Relaxed structures from a DFT study of the aqueous cleavage of the Si-H bond of Si(OH)2F-H by HF2⁻; 3 further explicit waters

They can include metastable forms and fragments. Learned potentials proposed many of the starting structures.

The reactants' complex (3 F, 10 H, 5 O and 1 Si atoms, charge -1, singlet), relaxed in B3LYP-D4 in a continuum of water:
19
pbc="F F F"
O -1.314 0.553 -2.004
Si -2.287 0.097 -0.793
O -2.19 0.978 0.564
F -1.929 -1.446 -0.415
H -3.676 0.11 -1.26
F 1.626 2.308 0.411
F 0.049 1.322 1.793
O 1.61 -1.857 -0.51
O 0.614 -1.281 1.967
O 1.293 0.578 -1.71
H -0.31 0.578 -1.897
H -1.323 1.128 1.039
H 0.919 1.877 1.048
H 2.53 -2.135 -0.387
H 1.265 -1.689 0.405
H -0.233 -1.731 2.107
H 0.39 -0.319 1.943
H 1.488 1.232 -1.006
H 1.476 -0.302 -1.294

The products' complex (3 F, 10 H, 5 O and 1 Si atoms, charge -1, singlet), relaxed in B3LYP-D4 in a continuum of water:
19
pbc="F F F"
O 1.013 1.72 -0.793
Si -0.575 1.98 -0.296
O -1.233 1.261 1.043
F -1.51 3.01 -1.183
H 1.084 -0.217 1.991
F -1.054 0.709 -1.33
F -0.076 3.312 0.657
O 0.064 -2.576 -0.185
O -2.12 -1.348 0.912
O 1.919 -0.818 -1.165
H 1.596 0.112 -1.06
H -1.592 0.352 0.914
H 2.021 -0.941 -2.121
H 0.536 -3.103 0.477
H -2.846 -1.476 0.282
H 1.724 -0.538 2.249
H -1.345 -1.81 0.503
H 0.738 -1.936 -0.531
H 1.655 2.306 -0.367

An intermediate (3 F, 10 H, 5 O and 1 Si atoms, charge -1, singlet), relaxed in B3LYP-D4 in a continuum of water:
19
pbc="F F F"
O 1.301 1.051 0.07
Si -0.135 1.92 0.278
O -1.404 1.61 -0.793
F 0.452 3.208 -0.728
H -0.295 2.864 1.405
F -0.723 0.629 1.271
F 1.149 -3.091 0.882
O -1.621 -1.021 -1.561
O 0.344 -1.317 2.898
O 0.952 -1.478 -0.866
H 1.153 -0.578 -0.497
H -1.405 2.196 -1.564
H 1.949 1.511 -0.485
H -1.619 -0.061 -1.325
H -1.79 -1.048 -2.515
H -0.01 -0.604 2.329
H 0.64 -1.998 2.264
H 0.006 -1.407 -1.17
H 1.056 -2.388 0.108
